Relaxed structures from a DFT study of gaseous VH4; name: vanadium tetrahydride

They can include metastable forms and fragments. An ion may have rearranged or come apart. Learned potentials proposed many of the starting structures.

The neutral form of VH4 (4 H and 1 V atoms, doublet), relaxed in ωB97X-D3(BJ):
5
pbc="F F F"
V 0 0 0
H 0.708 -1.409 -0.413
H 1.041 1.247 0.133
H -0.667 -0.007 1.487
H -1.081 0.169 -1.208

The cation of VH4 (4 H and 1 V atoms, charge +1, triplet), relaxed in ωB97X-D3(BJ):
5
pbc="F F F"
V -0.106 0.81 0.548
H -0.259 -0.968 0.41
H 0.512 0.89 -1.128
H -0.527 -0.809 1.181
H 0.38 0.078 -1.011

The anion of VH4 (4 H and 1 V atoms, charge -1, triplet), relaxed in ωB97X-D3(BJ):
5
pbc="F F F"
V 0 0 0
H 0.839 -1.488 -0.312
H 1.135 1.315 -0.004
H -0.779 -0.089 1.549
H -1.195 0.263 -1.233
